Relaxed structures: Pnma YAlO3(100) on F-43m CdS(110)

2 cells of YAlO3(100) on 3 of CdS(110), with [010] along [1-1-2]; the film is strained by −1.8% and −2.4% in the plane and +1.9% along its normal. The learned potential PET-MAD placed the film on the substrate, for up to three pairs of terminations. DFT then relaxed up to 6 Å on each side of the interface, with the rest of the substrate held and the rest of the film rigid, and the same atoms of each slab alone.

The interface (28 Al, 33 Cd, 84 O, 33 S and 28 Y atoms), relaxed in r2SCAN+rVV10:
206
Lattice="4.1451 5.862 0 -8.2902 5.862 0 0 0 56" pbc="T T F"
S -2.065 1.59 7.512
S -6.21 7.452 7.512
S -2.065 7.452 7.512
Cd 0.007 0.443 8.161
Cd -4.138 6.305 8.161
Cd 0.007 6.305 8.161
Cd -2.067 2.965 9.61
Cd 2.078 2.965 9.61
Cd -2.067 8.827 9.61
S -4.14 4.418 9.778
S 0.005 4.418 9.778
S -4.14 10.28 9.778
S -2.069 1.511 11.75
S -6.214 7.373 11.75
S -2.069 7.373 11.75
Cd 0.003 0.048 11.844
Cd -4.142 5.91 11.844
Cd 0.003 5.91 11.844
Cd -2.072 2.931 13.854
Cd 2.072 2.931 13.854
S -4.145 4.396 13.854
S 0 4.397 13.854
Cd -2.072 8.793 13.854
S -4.145 10.258 13.854
Cd 0 0 15.927
S -2.073 1.466 15.927
Cd -4.145 5.862 15.927
Cd 0 5.862 15.927
S -6.218 7.327 15.927
S -2.073 7.328 15.927
Cd -2.072 2.931 17.999
Cd 2.072 2.931 17.999
S -4.145 4.396 17.999
S 0 4.397 17.999
Cd -2.072 8.793 17.999
S -4.145 10.258 17.999
Cd 0 0 20.072
S -2.073 1.466 20.072
Cd -4.145 5.862 20.072
Cd 0 5.862 20.072
S -6.218 7.327 20.072
S -2.073 7.328 20.072
Cd -2.072 2.931 22.145
Cd 2.072 2.931 22.145
S -4.145 4.396 22.145
S 0 4.397 22.145
Cd -2.072 8.793 22.145
S -4.145 10.258 22.145
Cd -4.176 5.962 24.094
Cd -0.044 0.039 24.156
S -2.085 1.491 24.235
S -2.024 7.281 24.16
S -6.278 7.357 24.247
Cd 0.046 5.766 24.325
S -3.968 4.247 26.006
Cd -2.095 9.003 26.02
S -4.366 10.12 26.074
Cd -1.811 2.908 26.319
Cd 1.872 2.818 26.494
S 0.043 4.611 26.623
Cd -3.795 6.164 27.484
S -6.172 6.672 28.017
S -2.335 7.907 28.239
Cd -4.313 11.384 28.183
S -1.847 1.548 28.473
Cd -0.197 6.691 28.486
O -1.49 5.5 30.324
O -3.897 11.118 30.338
O 0.233 8.158 30.414
O -5.718 8.546 30.451
Y -1.962 3.328 30.761
Y -6.141 6.452 30.783
O 1.796 5.143 31.126
O 0.297 1.809 31.282
O -3.771 4.695 31.254
O -2.265 7.992 31.263
Al 3.242 6.206 31.405
Al -2.81 6.28 31.406
Al -0.866 9.129 31.449
Al 1.298 3.43 31.454
Y -4.017 9.244 31.574
Y 0.084 6.348 31.694
O -6.096 4.54 32.329
O -4.397 6.92 32.344
O -1.98 1.598 32.376
O -0.26 4.004 32.391
O 2.135 3.059 33.028
O 3.88 5.505 32.968
O -1.984 5.959 33.001
O -0.252 8.456 33.033
Y 0.032 1.991 33.666
Y -4.108 4.929 33.657
O 0.471 6.081 33.941
O -3.678 9.016 33.887
Al -0.912 4.845 34.048
Al -5.058 7.79 34.02
Al -2.981 10.724 34.005
O -6.437 6.566 34.142
Al 1.161 7.8 34.057
O -2.294 3.638 34.175
Y 2.261 4.819 34.418
Y -1.905 7.754 34.403
O -1.567 1.312 35.142
O 0.142 3.726 35.147
O -5.717 4.243 35.126
O -4.003 6.665 35.129
O -4.001 11.056 35.65
O -1.568 5.706 35.662
O 0.145 8.124 35.67
O -5.705 8.631 35.664
Y -1.892 3.354 36.427
Y -6.037 6.285 36.427
O 1.853 5.102 36.637
O -2.292 8.033 36.637
Al 1.159 3.394 36.755
Al -2.986 6.325 36.755
Al 3.232 6.325 36.755
Al -0.913 9.256 36.755
O 0.466 1.685 36.872
O -3.679 4.616 36.872
Y 0.068 6.366 37.079
Y -4.077 9.297 37.079
O -1.967 1.59 37.86
O -0.251 4.012 37.86
O -6.112 4.521 37.86
O -4.396 6.943 37.86
O -1.966 5.985 38.352
O -0.252 8.407 38.352
O -6.111 8.916 38.352
O -4.397 11.338 38.352
Y 0.066 1.969 39.134
Y -4.079 4.9 39.134
O 0.466 6.082 39.34
O -3.679 9.013 39.34
Al -0.914 4.86 39.458
Al -5.059 7.791 39.458
Al 1.159 7.791 39.458
Al -2.986 10.722 39.458
O -2.293 3.637 39.576
O -6.438 6.568 39.576
Y 2.252 4.819 39.786
Y -1.893 7.75 39.786
O -1.575 1.313 40.566
O 0.139 3.735 40.565
O -5.72 4.244 40.566
O -4.006 6.666 40.565
O -1.574 5.708 41.057
O 0.139 8.132 41.056
O -5.719 8.639 41.057
O -4.006 11.063 41.056
Y -1.892 3.354 41.837
Y -6.037 6.285 41.837
O 1.853 5.102 42.047
O -2.292 8.033 42.047
Al 1.159 3.394 42.164
Al -2.986 6.325 42.164
Al 3.232 6.325 42.165
Al -0.913 9.256 42.165
O 0.466 1.685 42.282
O -3.679 4.616 42.282
Y 0.068 6.366 42.489
Y -4.077 9.297 42.489
O -1.967 1.59 43.269
O -0.251 4.012 43.27
O -6.112 4.521 43.269
O -4.396 6.943 43.27
O -1.959 5.986 43.757
O -0.252 8.401 43.758
O -6.104 8.916 43.757
O -4.397 11.332 43.758
Y 0.072 1.965 44.518
Y -4.073 4.896 44.518
O 0.461 6.086 44.783
O -3.684 9.017 44.783
Al -0.926 4.855 44.886
Al -5.071 7.786 44.886
Al 1.159 7.805 44.887
Al -2.986 10.736 44.887
O -2.296 3.64 45.007
O -6.441 6.571 45.007
Y 2.289 4.793 45.225
Y -1.856 7.724 45.225
O -1.571 1.284 45.917
O 0.165 3.741 45.918
O -5.716 4.215 45.917
O -3.98 6.672 45.918
O -1.606 5.709 46.499
O 0.125 8.161 46.497
O -5.751 8.64 46.499
O -4.02 11.092 46.497
Y -1.929 3.383 47.358
Y -6.074 6.314 47.358
Al 1.006 3.399 47.499
Al -3.139 6.33 47.499
Al 3.176 6.469 47.499
Al -0.969 9.4 47.499
O 2.054 4.961 47.649
O -2.091 7.892 47.649
O 0.465 1.688 47.816
O -3.68 4.619 47.816
Y 0.181 6.286 47.915
Y -3.964 9.217 47.915
O -0.262 4.242 48.507
O -4.407 7.173 48.507
O 1.959 7.385 48.505
O -2.186 10.316 48.505

The strained slab of Pnma YAlO3(100) alone (28 Al, 84 O and 28 Y atoms), relaxed in r2SCAN+rVV10:
140
Lattice="4.1451 5.862 0 -8.2902 5.862 0 0 0 32" pbc="T T F"
O -1.566 5.465 6.96
O 0.362 8.192 6.96
O -5.711 8.396 6.96
O -3.783 11.123 6.96
Y -1.997 3.419 7.532
Y -6.143 6.35 7.532
O 1.859 5.088 7.633
O -2.285 8.019 7.633
O 0.257 1.824 7.798
O -3.887 4.755 7.799
Al 1.319 3.379 7.959
Al 3.291 6.167 7.959
Al -2.826 6.309 7.959
Al -0.854 9.098 7.959
Y 0.111 6.325 8.094
Y -4.034 9.256 8.093
O -1.953 1.544 8.952
O -0.215 4.001 8.952
O -6.098 4.475 8.952
O -4.36 6.932 8.952
O -1.992 5.965 9.541
O -0.252 8.426 9.54
O -6.137 8.896 9.54
O -4.397 11.358 9.54
Y 0.03 1.985 10.226
Y -4.115 4.916 10.226
O 0.468 6.071 10.45
O -3.677 9.002 10.45
Al -0.899 4.855 10.573
Al -5.044 7.786 10.573
Al 1.16 7.766 10.573
Al -2.985 10.697 10.573
O -2.284 3.621 10.66
O -6.429 6.552 10.66
Y 2.249 4.812 10.946
Y -1.896 7.743 10.946
O -1.572 1.305 11.69
O 0.137 3.722 11.69
O -5.717 4.236 11.69
O -4.008 6.653 11.69
O -1.569 5.693 12.196
O 0.146 8.119 12.195
O -5.714 8.623 12.196
O -3.999 11.05 12.195
Y -1.892 3.345 12.966
Y -6.037 6.276 12.966
O 1.853 5.092 13.176
O -2.292 8.023 13.176
Al 1.159 3.384 13.294
Al -2.986 6.315 13.294
Al 3.232 6.315 13.295
Al -0.913 9.246 13.295
O 0.466 1.676 13.411
O -3.679 4.607 13.411
Y 0.068 6.356 13.619
Y -4.077 9.287 13.619
O -1.967 1.58 14.399
O -0.251 4.002 14.399
O -6.112 4.511 14.399
O -4.396 6.933 14.399
O -1.966 5.976 14.891
O -0.252 8.398 14.891
O -6.111 8.907 14.891
O -4.397 11.329 14.891
Y 0.066 1.96 15.674
Y -4.079 4.891 15.674
O 0.466 6.073 15.88
O -3.679 9.004 15.88
Al -0.914 4.85 15.997
Al -5.059 7.781 15.997
Al 1.159 7.782 15.997
Al -2.986 10.713 15.997
O -2.293 3.628 16.115
O -6.438 6.559 16.115
Y 2.252 4.81 16.325
Y -1.893 7.741 16.325
O -1.575 1.303 17.105
O 0.139 3.725 17.104
O -5.72 4.234 17.105
O -4.006 6.656 17.104
O -1.574 5.698 17.596
O 0.139 8.122 17.596
O -5.719 8.629 17.596
O -4.006 11.053 17.596
Y -1.892 3.345 18.376
Y -6.037 6.276 18.376
O 1.853 5.092 18.586
O -2.292 8.023 18.586
Al 1.159 3.384 18.704
Al -2.986 6.315 18.704
Al 3.232 6.315 18.704
Al -0.913 9.246 18.704
O 0.466 1.676 18.821
O -3.679 4.607 18.821
Y 0.068 6.356 19.028
Y -4.077 9.287 19.028
O -1.967 1.58 19.808
O -0.251 4.002 19.809
O -6.112 4.511 19.808
O -4.396 6.933 19.809
O -1.959 5.976 20.296
O -0.252 8.392 20.297
O -6.104 8.907 20.296
O -4.397 11.322 20.297
Y 0.072 1.955 21.057
Y -4.073 4.886 21.057
O 0.461 6.077 21.322
O -3.685 9.008 21.322
Al -0.926 4.846 21.426
Al -5.071 7.777 21.426
Al 1.159 7.795 21.426
Al -2.986 10.726 21.426
O -2.296 3.63 21.546
O -6.441 6.561 21.546
Y 2.289 4.784 21.764
Y -1.856 7.715 21.764
O -1.571 1.274 22.456
O 0.165 3.731 22.457
O -5.716 4.205 22.456
O -3.98 6.662 22.457
O -1.606 5.7 23.038
O 0.125 8.151 23.037
O -5.751 8.631 23.038
O -4.02 11.082 23.037
Y -1.929 3.373 23.898
Y -6.074 6.304 23.898
Al 1.006 3.39 24.039
Al -3.139 6.321 24.039
Al 3.176 6.46 24.038
Al -0.969 9.391 24.038
O 2.054 4.951 24.189
O -2.091 7.882 24.189
O 0.465 1.678 24.356
O -3.68 4.609 24.356
Y 0.181 6.276 24.454
Y -3.964 9.207 24.454
O -0.262 4.232 25.046
O -4.407 7.163 25.046
O 1.959 7.376 25.044
O -2.186 10.307 25.044
